Relaxed surfaces of SeSTa8 (C2/m)

Miller indices refer to the conventional cell with roughly a = 17.0 Å, b = 3.3 Å, c = 13.1 Å, beta = 101.3°. A slab's termination, or an adsorbate's site, needn't be the most stable one. Unless it was free, the lattice is the bulk crystal's, which may come from another functional.

A (001) slab (2 S, 2 Se and 16 Ta atoms), relaxed in r2SCAN:
20
Lattice="3.3266 0 0 -1.6633 8.5212 0 0 0 26.4392" pbc="T T F"
Se 1.663 4.082 7.517
S 1.663 7.429 8.354
Ta 0 2.299 8.612
Ta 0 5.6 9.004
Ta 1.663 0.278 9.699
Ta 1.663 3.577 10.351
Ta 1.663 6.854 10.982
Ta 0 1.639 11.643
Ta 0 4.9 12.234
Ta 0 8.142 12.876
Ta 1.663 2.936 13.563
Ta 1.663 6.178 14.206
Ta 0 0.918 14.796
Ta 0 4.225 15.458
Ta 0 7.501 16.089
Ta 1.663 2.279 16.74
Ta 1.663 5.478 17.435
Ta 0 0.258 17.827
S 0 3.649 18.085
Se 0 6.996 18.922

A (51-1) slab (10 S, 10 Se and 80 Ta atoms), relaxed in r2SCAN with the first 38 atoms held:
100
Lattice="11.9069 0 0 -4.1533 12.8123 0 0 0 26.5066" pbc="T T F"
Ta -0.646 5.6 11.07
Ta 6.598 4.971 11.196
Ta 1.921 4.374 11.308
Ta 9.155 3.739 11.425
Ta 4.471 3.046 11.534
Ta -0.176 2.425 11.677
S 2.275 1.787 11.774
Ta 7.12 1.94 11.847
Se 9.526 0.845 11.922
Se 0.841 12.41 12.206
Ta 3.247 11.314 12.281
S 8.092 11.468 12.354
Ta -1.364 10.83 12.452
Ta 5.896 10.209 12.594
Ta 1.212 9.516 12.703
Ta 8.446 8.881 12.82
Ta 3.769 8.284 12.932
Ta -0.895 7.654 13.058
Ta 6.36 7.017 13.195
Ta 1.683 6.347 13.311
Ta 8.938 5.711 13.448
Ta 4.274 5.081 13.574
Ta -0.403 4.484 13.686
Ta 6.831 3.849 13.803
Ta 2.147 3.156 13.913
Ta 9.407 2.535 14.055
S -0.049 1.897 14.152
Ta 4.796 2.051 14.225
Se 7.202 0.955 14.3
Se -1.483 12.52 14.584
Ta 0.924 11.425 14.659
S 5.768 11.578 14.732
Ta 8.219 10.94 14.83
Ta 3.572 10.319 14.972
Ta -1.112 9.626 15.081
Ta 6.122 8.991 15.198
Ta 1.446 8.394 15.31
Ta 8.689 7.764 15.436
Se 5.341 11.574 6.981
S 0.794 10.824 7.359
Ta 3.181 10.491 7.946
Ta -1.407 9.85 8.033
Se 0.123 1.254 8.065
Ta 5.844 9.23 8.066
Ta 7.677 11.402 8.075
Ta 1.177 8.476 8.189
Ta 8.341 8.101 8.33
Ta 3.768 7.452 8.458
Ta -0.975 6.868 8.59
Ta 6.41 6.129 8.709
Ta 1.678 5.493 8.809
Ta 8.961 4.809 8.95
S 4.469 1.993 8.965
Ta 4.27 4.437 8.973
Ta -0.401 3.675 9.07
Ta 6.788 2.91 9.329
Ta 2.084 2.498 9.363
Se 7.343 0.14 9.533
Ta 9.562 1.834 9.473
Ta 5.426 11.366 9.792
S -1.612 11.403 9.925
Ta 0.955 10.732 9.984
Ta 8.133 10.097 10.306
Ta 3.516 9.408 10.376
Ta -1.138 8.801 10.496
Ta 6.088 8.157 10.621
Ta 8.672 6.893 10.833
Ta 1.418 7.519 10.756
Ta 4.018 6.28 11.001
Ta 4.026 7.085 15.505
Ta -0.629 6.472 15.673
Ta 6.625 5.846 15.751
Ta 1.955 5.208 15.885
Ta 9.181 4.564 16.011
Ta 4.527 3.957 16.131
Ta -0.09 3.268 16.2
Ta 7.088 2.633 16.523
S 9.655 1.962 16.582
Ta 2.617 1.999 16.714
Se 4.854 0.413 16.973
Ta -1.519 11.531 17.033
Ta 5.959 10.867 17.144
Ta 1.255 10.455 17.178
Ta 8.444 9.69 17.437
Ta 3.773 8.928 17.534
S 3.574 11.372 17.542
Ta -0.918 8.556 17.557
Ta 6.365 7.872 17.698
Ta 1.633 7.236 17.798
Ta 9.019 6.497 17.917
Ta 4.275 5.913 18.049
Ta -0.297 5.264 18.177
Ta 6.866 4.889 18.318
Ta 0.366 1.963 18.431
Ta 2.199 4.135 18.44
Se 7.921 12.111 18.442
Ta 9.45 3.515 18.473
Ta 4.862 2.874 18.56
S 7.249 2.541 19.148
Se 2.702 1.79 19.525

A (510) slab (10 S, 10 Se and 80 Ta atoms), relaxed in r2SCAN with the first 20 atoms held:
100
Lattice="11.9069 0 0 -1.8298 12.9225 0 0 0 24.5375" pbc="T T F"
Ta 6.093 7.436 12.248
Ta -1.138 8.043 12.248
Ta 3.535 8.689 12.249
Ta 0.959 10.027 12.244
Ta 5.57 10.535 12.166
Se 7.696 12.904 12.244
S 2.275 0.934 12.272
Ta -0.176 1.579 12.293
Ta 4.471 2.216 12.268
Ta 9.155 2.917 12.288
Ta 1.921 3.563 12.29
Ta 6.598 4.17 12.29
Ta -0.646 4.812 12.282
Ta 4.007 5.463 12.264
Ta 8.683 6.143 12.274
Ta 1.429 6.794 12.256
Ta 8.219 9.391 12.27
S -1.492 10.672 12.266
Se 3.164 11.625 12.294
Ta 7.12 1.072 12.372
Se 2.26 1.082 7.105
S 6.741 1.987 7.108
S 3.145 10.947 7.22
Se 9.711 0.037 7.372
Ta 10.04 10.862 7.385
Ta 8.15 9.086 7.548
Ta 1.863 3.678 7.637
Ta 10.738 8.057 7.625
Ta 3.516 8.503 7.615
Ta -0.182 1.719 7.74
Ta 4.411 2.436 7.711
Ta 9.048 2.825 7.738
Ta 6.586 4.369 7.655
Ta -0.649 4.749 7.726
Ta 3.977 5.439 7.696
Ta 8.717 6.013 7.723
Ta 1.393 6.804 7.72
Ta 6.061 7.38 7.685
Ta 0.893 9.895 7.716
Ta 5.593 10.395 7.669
Ta 7.93 10.981 9.395
Ta 3.316 10.352 9.816
Se -0.03 0.26 9.917
S 4.569 1.246 9.894
Ta 9.336 1.158 9.935
Ta 2.117 1.871 9.871
Ta 6.778 2.477 9.871
Ta 10.992 6.452 9.943
Ta 1.18 8.385 9.945
Ta 5.874 8.994 9.928
Ta 10.499 9.776 9.861
S 0.856 11.042 9.919
Se 5.512 12.001 9.859
Ta -0.433 3.2 9.972
Ta 4.249 3.887 9.96
Ta 8.904 4.453 9.961
Ta 1.661 5.164 9.981
Ta 6.356 5.813 9.996
Ta 3.762 7.067 9.969
Ta 8.434 7.749 9.958
Ta 6.334 5.794 14.541
S -0.073 0.565 14.618
Ta 6.816 2.613 14.609
Ta -0.396 3.221 14.593
Ta 4.256 3.858 14.579
Ta 8.928 4.539 14.569
Ta 1.698 5.155 14.595
Ta -0.878 6.443 14.557
Ta 3.786 7.154 14.576
Ta 8.441 7.719 14.578
Ta 1.216 8.406 14.566
Ta 3.354 10.449 14.602
S 8.121 10.36 14.644
Se 0.813 11.347 14.62
Ta 9.374 1.254 14.722
Ta 2.192 1.831 14.676
Ta 5.912 9.13 14.666
Ta -1.334 9.735 14.667
Se 5.348 12.528 14.679
Ta 4.76 0.625 15.143
Ta -0.11 1.711 16.822
Ta -0.609 4.803 16.817
Ta 3.974 5.593 16.814
Ta 8.713 6.167 16.842
Ta 1.432 6.857 16.812
Ta 3.642 8.781 16.8
Ta 8.279 9.17 16.827
Ta 0.965 9.888 16.798
Ta 7.097 1.211 16.868
Ta 9.174 3.104 16.922
Ta 1.952 3.549 16.912
Ta 6.63 4.226 16.853
Ta 6.104 7.237 16.883
Ta -1.08 7.928 16.901
Ta 4.54 2.52 16.99
Ta 2.65 0.744 17.153
Se 2.979 11.569 17.165
S 9.545 0.66 17.318
S 5.949 9.619 17.43
Se -1.477 10.525 17.432

A (310) slab (8 S, 8 Se and 64 Ta atoms), relaxed in r2SCAN with the first 32 atoms held:
80
Lattice="9.8747 0 0 -2.2064 12.8635 0 0 0 25.8422" pbc="T T F"
Ta 4.832 5.747 10.949
Ta 4.263 8.957 10.938
Ta 5.391 2.515 10.952
Se 3.816 11.883 10.97
S 3.303 1.182 11.526
Ta 2.876 3.799 11.539
Ta 2.283 7.014 11.514
Ta 1.717 10.231 11.506
Ta 0.908 1.767 12.113
Ta 0.342 4.985 12.104
Ta -0.251 8.199 12.079
S -0.678 10.817 12.092
Se 8.684 0.116 12.648
Ta 8.237 3.041 12.68
Ta 7.669 6.251 12.669
Ta 7.109 9.484 12.667
Ta 5.105 7.479 13.222
Ta 4.476 10.558 13.162
Ta 6.344 1.152 13.312
Ta 5.714 4.231 13.252
Ta 3.71 2.226 13.808
Ta 3.151 5.459 13.805
Ta 2.582 8.669 13.794
Se 2.135 11.595 13.826
S 1.622 0.893 14.382
Ta 1.195 3.511 14.395
Ta 0.602 6.725 14.37
Ta 0.036 9.943 14.362
Ta 7.943 7.911 14.935
S 7.516 10.529 14.949
Ta 9.102 1.479 14.969
Ta 8.536 4.697 14.96
Se 7.834 0.929 6.284
Ta -0.194 2.116 7.65
Ta -0.787 4.84 7.818
Ta 8.479 7.869 7.828
Ta 7.113 2.75 8.169
Ta 6.57 6.079 8.222
Ta 6.094 9.331 8.241
Ta 6.057 12.189 8.224
S 4.752 1.809 8.337
Ta 4.607 4.252 8.694
Ta 4.084 7.337 8.723
Ta 3.652 10.457 8.765
S 1.149 10.8 9.058
Ta 2.047 5.282 9.218
Ta 1.472 8.296 9.151
Ta 2.562 2.294 9.31
Se 0.548 0.497 9.581
Ta -1.077 9.711 9.723
Ta 0.013 3.378 9.927
Ta -0.545 6.504 9.932
Ta 7.995 1.312 10.387
Ta 7.34 4.498 10.409
Ta 6.802 7.774 10.428
Ta 6.247 10.945 10.574
Ta 6.516 2.734 15.538
Ta 5.989 5.919 15.466
Ta 5.482 9.223 15.552
Se 4.741 12.673 15.594
Ta 3.989 3.986 15.973
Ta 3.455 7.176 15.98
Ta 2.882 10.286 16.007
Ta 4.525 0.803 16.306
Ta 1.976 2.079 16.614
Ta 1.459 5.191 16.658
Ta 0.964 8.319 16.655
Se 0.491 11.072 16.836
Ta 8.253 9.451 17.091
Ta -1.092 6.453 17.162
Ta -0.56 3.399 17.255
S -0.072 0.922 17.498
Ta 7.402 1.422 17.715
Ta 6.771 4.392 17.696
Ta 6.263 7.493 17.715
Ta 3.904 8.805 18.026
Ta 4.262 5.66 18.058
Ta 4.532 2.619 18.158
S 6.075 9.959 18.152
Se 5.429 0.306 18.858

A (20-1) slab (4 S, 4 Se and 32 Ta atoms), relaxed in r2SCAN:
40
Lattice="3.3266 0 0 1.6633 14.12 0 0 0 29.9962" pbc="T T F"
S 3.327 7.582 7.507
Ta 3.327 1.739 8.106
Ta 3.327 13.814 8.535
Ta 1.663 11.652 8.886
Ta 3.327 9.47 9.116
Ta 1.663 7.092 9.237
Se 3.327 4.996 9.785
Ta 1.663 2.33 10.154
Ta 3.327 0.08 10.762
Ta 3.327 11.921 11.156
Ta 1.663 9.597 11.413
Ta 3.327 7.305 11.63
Ta 1.663 5.104 11.873
Se 3.327 2.653 12.275
Ta 1.663 0.501 12.992
Ta 1.663 12.187 13.423
Ta 3.327 9.874 13.734
Ta 1.663 7.511 13.947
Ta 3.327 5.11 14.254
S 3.327 0.251 14.875
S 1.663 3.348 15.121
Ta 3.327 12.61 15.743
Ta 1.663 10.208 16.049
Ta 3.327 7.846 16.262
Ta 1.663 5.532 16.573
Ta 3.327 3.099 17.004
Se 1.663 0.946 17.721
Ta 1.663 12.615 18.123
Ta 3.327 10.414 18.366
Ta 1.663 8.123 18.584
Ta 3.327 5.798 18.84
Ta 1.663 3.52 19.234
Ta 3.327 1.27 19.843
Se 3.327 12.723 20.211
Ta 1.663 10.627 20.759
Ta 3.327 8.249 20.88
Ta 1.663 6.067 21.11
Ta 3.327 3.905 21.461
Ta 1.663 1.86 21.89
S 3.327 10.137 22.489
